Relaxed structures: Fd-3m ZrMo2(100) on P-3m1 Ag2BaS2(0001)

3 cells of ZrMo2(100) on 5 of Ag2BaS2(0001), with [001] along [1-100]; the film is strained by −0.6% and −4.4% in the plane and +2.4% along its normal. The learned potential PET-MAD placed the film on the substrate, for up to three pairs of terminations. DFT then relaxed up to 6 Å on each side of the interface, with the rest of the substrate held and the rest of the film rigid, and the same atoms of each slab alone.

The interface (40 Ag, 20 Ba, 42 Mo, 40 S and 21 Zr atoms), relaxed in r2SCAN+rVV10:
163
Lattice="0 7.5389 0 -10.8815 -3.7695 0 0 0 53.76" pbc="T T F"
Ag -8.704 -2.514 6.547
Ag -10.88 1.256 6.547
Ag -6.527 1.256 6.547
Ag -2.175 1.256 6.547
Ag -4.351 5.025 6.547
S -10.88 -1.257 7.02
S -6.527 -1.257 7.02
S -8.704 2.513 7.02
S -4.351 2.513 7.02
S -2.175 6.282 7.02
Ba -10.879 -3.769 8.949
Ba -8.703 0 8.949
Ba -4.35 0 8.949
Ba -6.527 3.77 8.949
Ba -2.174 3.77 8.949
S -8.703 -2.514 10.792
S -10.879 1.255 10.792
S -6.526 1.255 10.792
S -2.174 1.255 10.792
S -4.35 5.025 10.792
Ag -6.529 -1.256 11.676
Ag -8.705 2.513 11.676
Ag -4.353 2.513 11.676
Ag 0 2.513 11.676
Ag -2.176 6.282 11.676
Ag -8.705 -2.513 13.456
Ag -6.529 1.257 13.456
Ag -2.176 1.256 13.456
Ag -4.353 5.026 13.456
Ag 0 5.026 13.456
S -6.529 -1.256 14.324
S -8.705 2.513 14.324
S -4.353 2.513 14.324
S 0 2.513 14.324
S -2.176 6.282 14.324
Ba -8.705 0 16.167
Ba -4.353 0 16.167
Ba 0 0 16.167
Ba -6.529 3.769 16.167
Ba -2.176 3.769 16.167
S -8.705 -2.513 18.011
S -6.529 1.257 18.011
S -2.176 1.256 18.011
S -4.353 5.026 18.011
S 0 5.026 18.011
Ag -6.529 -1.256 18.879
Ag -8.705 2.513 18.879
Ag -4.353 2.513 18.879
Ag 0 2.513 18.879
Ag -2.176 6.282 18.879
Ag -8.705 -2.513 20.659
Ag -6.529 1.257 20.659
Ag -2.176 1.256 20.659
Ag -4.353 5.026 20.659
Ag 0 5.026 20.659
S -6.529 -1.256 21.527
S -8.705 2.513 21.527
S -4.353 2.513 21.527
S 0 2.513 21.527
S -2.176 6.282 21.527
Ba -8.705 0 23.37
Ba -4.353 0 23.37
Ba 0 0 23.37
Ba -6.529 3.769 23.37
Ba -2.176 3.769 23.37
S -8.705 -2.513 25.213
S -6.529 1.257 25.213
S -2.176 1.256 25.213
S -4.353 5.026 25.213
S 0 5.026 25.213
Ag -6.529 -1.256 26.082
Ag -8.705 2.513 26.082
Ag -4.353 2.513 26.082
Ag 0 2.513 26.082
Ag -2.176 6.282 26.082
Ag -8.705 -2.513 27.862
Ag -6.529 1.257 27.862
Ag -2.176 1.256 27.862
Ag -4.353 5.026 27.862
Ag 0 5.026 27.862
S -8.603 2.507 28.739
S -0.015 2.547 28.682
S -2.197 6.3 28.707
S -6.565 -1.366 28.767
S -4.389 2.551 28.765
Ba -10.785 3.798 30.438
Ba -8.732 -0.009 30.498
Ba -4.476 0.055 30.453
Ba -2.128 3.809 30.553
Ba -6.494 3.708 30.947
S -2.157 1.117 31.925
S -10.87 1.519 32.433
S -8.799 -2.485 32.509
S -6.716 0.957 32.496
S -4.009 3.727 32.938
Ag -2.95 -0.859 33.227
Ag -10.623 -0.816 33.207
Ag -8.805 1.444 34.203
Ag -5.275 5.367 34.305
Ag -1.68 1.41 34.376
Mo -9.682 -3.141 34.842
Mo -8.072 -1.526 34.834
Mo -6.043 0.682 34.8
Mo -0.707 5.83 34.798
Mo -4.481 2.317 34.937
Mo -2.505 4.358 34.92
Zr -7.072 3.358 35.9
Zr -10.694 -0.476 36.022
Zr -3.451 -0.464 35.999
Mo -6.188 -1.363 36.823
Mo -7.955 0.499 36.785
Mo -0.714 0.453 36.832
Mo -9.805 2.384 36.767
Mo -2.542 2.355 36.874
Mo -4.335 4.245 36.862
Zr -8.876 -2.341 37.793
Zr -5.279 1.437 37.821
Zr -1.621 5.195 37.834
Mo -4.37 -1.396 38.805
Mo -9.772 0.496 38.798
Mo -2.532 0.481 38.814
Mo -7.996 2.375 38.782
Mo -0.715 2.37 38.829
Mo -6.176 4.257 38.801
Zr -7.084 -0.446 39.767
Zr -10.686 3.312 39.764
Zr -3.45 3.317 39.774
Mo -9.795 -1.396 40.755
Mo -4.353 0.489 40.753
Mo -6.168 2.374 40.755
Mo -7.98 4.259 40.753
Mo -0.726 4.259 40.753
Mo -2.541 6.143 40.755
Zr -8.888 1.432 41.725
Zr -1.633 1.432 41.725
Zr -5.261 5.202 41.725
Mo -9.792 -3.275 42.69
Mo -7.98 -1.401 42.689
Mo -6.165 0.495 42.69
Mo -4.353 2.368 42.689
Mo -2.538 4.264 42.69
Mo -0.726 6.138 42.689
Zr -10.697 -0.451 43.662
Zr -3.443 -0.451 43.662
Zr -7.07 3.318 43.662
Mo -6.157 -1.391 44.604
Mo -7.982 0.484 44.603
Mo -0.728 0.484 44.603
Mo -9.784 2.378 44.604
Mo -2.529 2.378 44.604
Mo -4.355 4.253 44.603
Zr -8.883 -2.337 45.556
Zr -5.256 1.432 45.556
Zr -1.628 5.201 45.556
Mo -4.328 -1.323 46.518
Mo -9.812 0.422 46.516
Mo -2.557 0.422 46.516
Mo -7.955 2.446 46.518
Mo -0.701 2.446 46.518
Mo -6.184 4.192 46.516
Zr -7.07 -0.452 47.289
Zr -10.697 3.318 47.289
Zr -3.442 3.318 47.289

The strained slab of Fd-3m ZrMo2(100) alone (42 Mo and 21 Zr atoms), relaxed in r2SCAN+rVV10:
63
Lattice="0 7.5389 0 -10.8815 -3.7695 0 0 0 25.6" pbc="T T F"
Mo -9.725 -3.054 6.655
Mo -8.048 -1.62 6.653
Mo -6.098 0.716 6.655
Mo -4.421 2.15 6.653
Mo -2.471 4.485 6.655
Mo -0.794 5.919 6.653
Zr -10.699 -0.451 7.505
Zr -3.444 -0.45 7.505
Zr -7.072 3.319 7.505
Mo -6.148 -1.402 8.438
Mo -7.996 0.502 8.439
Mo -0.742 0.502 8.439
Mo -9.775 2.368 8.438
Mo -2.521 2.368 8.438
Mo -4.369 4.271 8.439
Zr -8.886 -2.335 9.461
Zr -5.259 1.434 9.461
Zr -1.631 5.204 9.461
Mo -4.357 -1.383 10.41
Mo -9.788 0.481 10.409
Mo -2.534 0.481 10.409
Mo -7.984 2.387 10.41
Mo -0.73 2.387 10.41
Mo -6.161 4.251 10.409
Zr -7.073 -0.451 11.394
Zr -10.7 3.319 11.394
Zr -3.446 3.319 11.394
Mo -9.794 -1.394 12.371
Mo -4.352 0.491 12.37
Mo -6.167 2.376 12.371
Mo -7.979 4.261 12.37
Mo -0.725 4.261 12.37
Mo -2.54 6.145 12.371
Zr -8.887 1.434 13.341
Zr -1.632 1.434 13.341
Zr -5.26 5.203 13.341
Mo -9.791 -3.273 14.306
Mo -7.979 -1.399 14.305
Mo -6.164 0.497 14.306
Mo -4.352 2.37 14.305
Mo -2.537 4.266 14.306
Mo -0.725 6.139 14.305
Zr -10.696 -0.449 15.278
Zr -3.442 -0.449 15.278
Zr -7.069 3.32 15.278
Mo -6.156 -1.389 16.22
Mo -7.981 0.485 16.219
Mo -0.727 0.485 16.219
Mo -9.783 2.38 16.22
Mo -2.528 2.38 16.22
Mo -4.354 4.255 16.219
Zr -8.882 -2.336 17.172
Zr -5.255 1.434 17.172
Zr -1.627 5.203 17.172
Mo -4.327 -1.321 18.134
Mo -9.81 0.424 18.132
Mo -2.556 0.424 18.132
Mo -7.954 2.448 18.134
Mo -0.7 2.448 18.134
Mo -6.183 4.194 18.132
Zr -7.069 -0.45 18.905
Zr -10.696 3.32 18.905
Zr -3.441 3.32 18.905

The interface (40 Ag, 20 Ba, 42 Mo, 40 S and 21 Zr atoms), relaxed in r2SCAN+rVV10:
163
Lattice="0 7.5389 0 -10.8815 -3.7695 0 0 0 53.76" pbc="T T F"
Ag -8.704 -2.514 6.55
Ag -10.88 1.256 6.55
Ag -6.527 1.256 6.55
Ag -2.175 1.256 6.55
Ag -4.351 5.025 6.55
S -10.88 -1.257 7.023
S -6.527 -1.257 7.023
S -8.704 2.513 7.023
S -4.351 2.513 7.023
S -2.175 6.282 7.023
Ba -10.879 -3.769 8.952
Ba -8.703 0 8.952
Ba -4.35 0 8.952
Ba -6.527 3.77 8.952
Ba -2.174 3.77 8.952
S -8.703 -2.514 10.795
S -10.879 1.255 10.795
S -6.526 1.255 10.795
S -2.174 1.255 10.795
S -4.35 5.025 10.795
Ag -6.529 -1.256 11.679
Ag -8.705 2.513 11.679
Ag -4.353 2.513 11.679
Ag 0 2.513 11.679
Ag -2.176 6.282 11.679
Ag -8.705 -2.513 13.459
Ag -6.529 1.257 13.459
Ag -2.176 1.256 13.459
Ag -4.353 5.026 13.459
Ag 0 5.026 13.459
S -6.529 -1.256 14.327
S -8.705 2.513 14.327
S -4.353 2.513 14.327
S 0 2.513 14.327
S -2.176 6.282 14.327
Ba -8.705 0 16.17
Ba -4.353 0 16.17
Ba 0 0 16.17
Ba -6.529 3.769 16.17
Ba -2.176 3.769 16.17
S -8.705 -2.513 18.014
S -6.529 1.257 18.014
S -2.176 1.256 18.014
S -4.353 5.026 18.014
S 0 5.026 18.014
Ag -6.529 -1.256 18.882
Ag -8.705 2.513 18.882
Ag -4.353 2.513 18.882
Ag 0 2.513 18.882
Ag -2.176 6.282 18.882
Ag -8.705 -2.513 20.662
Ag -6.529 1.257 20.662
Ag -2.176 1.256 20.662
Ag -4.353 5.026 20.662
Ag 0 5.026 20.662
S -6.529 -1.256 21.53
S -8.705 2.513 21.53
S -4.353 2.513 21.53
S 0 2.513 21.53
S -2.176 6.282 21.53
Ba -8.705 0 23.373
Ba -4.353 0 23.373
Ba 0 0 23.373
Ba -6.529 3.769 23.373
Ba -2.176 3.769 23.373
S -8.705 -2.513 25.216
S -6.529 1.257 25.216
S -2.176 1.256 25.216
S -4.353 5.026 25.216
S 0 5.026 25.216
Ag -6.529 -1.256 26.085
Ag -8.705 2.513 26.085
Ag -4.353 2.513 26.085
Ag 0 2.513 26.085
Ag -2.176 6.282 26.085
Ag -8.705 -2.513 27.865
Ag -6.529 1.257 27.865
Ag -2.176 1.256 27.865
Ag -4.353 5.026 27.865
Ag 0 5.026 27.865
S -8.609 2.528 28.744
S -0.01 2.567 28.717
S -2.191 6.303 28.666
S -6.545 -1.268 28.792
S -4.368 2.481 28.762
Ba -10.846 3.75 30.403
Ba -2.237 3.877 30.546
Ba -8.796 0.064 30.625
Ba -4.298 -0.107 30.664
Ba -6.406 3.797 30.662
S -2.075 1.325 31.979
S -8.838 -2.529 32.346
S -6.473 1.085 32.359
S -0.232 5.18 32.503
S -4.046 5.002 33.03
Ag -0.25 2.737 33.285
Ag -7.982 2.779 33.443
Ag -7.065 -1.333 33.775
Ag -3.456 2.355 33.849
Ag -0.996 -0.134 33.856
Zr -2.024 4.824 34.691
Zr -9.383 -2.712 34.945
Zr -5.916 1.091 34.891
Mo -4.845 5.653 35.443
Mo -3.153 0.124 35.686
Mo -10.21 0.15 35.77
Mo -1.295 1.979 35.78
Mo -6.608 3.986 35.769
Mo -8.598 1.938 35.953
Zr -3.983 2.986 36.714
Zr -7.561 -0.848 36.792
Zr -0.38 6.701 36.77
Mo -4.846 0.098 37.63
Mo -3.063 5.749 37.618
Mo -10.315 -1.773 37.7
Mo -6.667 1.984 37.709
Mo -8.48 3.879 37.684
Mo -1.241 3.876 37.656
Zr -2.186 1.044 38.638
Zr -5.743 4.84 38.618
Zr -9.405 1.047 38.701
Mo -8.496 -1.78 39.635
Mo -6.648 0.104 39.629
Mo -4.87 2.017 39.637
Mo -10.316 3.882 39.643
Mo -3.05 3.884 39.613
Mo -1.254 5.757 39.621
Zr -3.958 -0.828 40.611
Zr -7.585 2.942 40.611
Zr -0.331 2.942 40.611
Mo -6.68 -1.771 41.583
Mo -8.492 0.114 41.582
Mo -1.238 0.114 41.582
Mo -10.307 1.999 41.583
Mo -3.053 1.999 41.583
Mo -4.865 3.884 41.582
Zr -9.397 -2.712 42.544
Zr -5.77 1.057 42.544
Zr -2.143 4.827 42.544
Mo -10.307 0.12 43.52
Mo -3.053 0.12 43.52
Mo -8.484 1.996 43.52
Mo -1.229 1.996 43.52
Mo -6.68 3.89 43.52
Mo -4.857 5.765 43.52
Zr -7.58 -0.824 44.469
Zr -3.952 2.945 44.469
Zr -0.325 6.715 44.469
Mo -10.294 -1.771 45.458
Mo -4.863 0.112 45.46
Mo -6.666 1.999 45.458
Mo -8.49 3.881 45.46
Mo -1.236 3.881 45.46
Mo -3.039 5.768 45.458
Zr -9.391 1.062 46.383
Zr -2.137 1.062 46.383
Zr -5.764 4.831 46.383
Mo -8.432 -1.604 47.236
Mo -4.805 2.165 47.236
Mo -1.178 5.935 47.236
Mo -6.743 -0.06 47.258
Mo -10.37 3.709 47.258
Mo -3.116 3.709 47.258

The strained slab of Fd-3m ZrMo2(100) alone (42 Mo and 21 Zr atoms), relaxed in r2SCAN+rVV10:
63
Lattice="0 7.5389 0 -10.8815 -3.7695 0 0 0 25.6" pbc="T T F"
Zr -9.348 -2.741 6.637
Zr -5.803 1.128 6.636
Zr -2.136 4.849 6.655
Mo -10.304 0.161 7.388
Mo -3.062 0.228 7.395
Mo -8.527 1.919 7.43
Mo -1.205 1.929 7.395
Mo -6.623 4.006 7.43
Mo -4.847 5.765 7.388
Zr -7.575 -0.807 8.41
Zr -3.939 2.966 8.418
Zr -0.328 6.728 8.417
Mo -10.302 -1.76 9.346
Mo -4.846 0.145 9.346
Mo -6.684 2.023 9.343
Mo -8.464 3.901 9.343
Mo -1.222 3.901 9.352
Mo -3.044 5.793 9.352
Zr -9.394 1.074 10.295
Zr -2.132 1.078 10.29
Zr -5.753 4.851 10.295
Mo -8.487 -1.746 11.291
Mo -6.659 0.131 11.292
Mo -4.859 2.022 11.293
Mo -10.287 3.901 11.294
Mo -3.031 3.9 11.299
Mo -1.234 5.793 11.298
Zr -3.945 -0.807 12.267
Zr -7.572 2.963 12.267
Zr -0.318 2.963 12.267
Mo -6.667 -1.75 13.239
Mo -8.479 0.135 13.238
Mo -1.224 0.135 13.238
Mo -10.294 2.019 13.239
Mo -3.039 2.019 13.239
Mo -4.852 3.904 13.238
Zr -9.384 -2.691 14.2
Zr -5.757 1.078 14.2
Zr -2.13 4.848 14.2
Mo -10.294 0.141 15.176
Mo -3.039 0.141 15.176
Mo -8.47 2.016 15.177
Mo -1.216 2.016 15.177
Mo -6.667 3.91 15.176
Mo -4.843 5.785 15.177
Zr -7.566 -0.804 16.125
Zr -3.939 2.966 16.125
Zr -0.312 6.735 16.125
Mo -10.28 -1.75 17.114
Mo -4.85 0.133 17.116
Mo -6.653 2.02 17.114
Mo -8.477 3.902 17.116
Mo -1.223 3.902 17.116
Mo -3.026 5.789 17.114
Zr -9.378 1.082 18.039
Zr -2.123 1.082 18.039
Zr -5.751 4.852 18.039
Mo -8.419 -1.583 18.892
Mo -6.73 -0.04 18.914
Mo -4.792 2.186 18.892
Mo -10.357 3.73 18.914
Mo -3.102 3.73 18.914
Mo -1.164 5.955 18.892
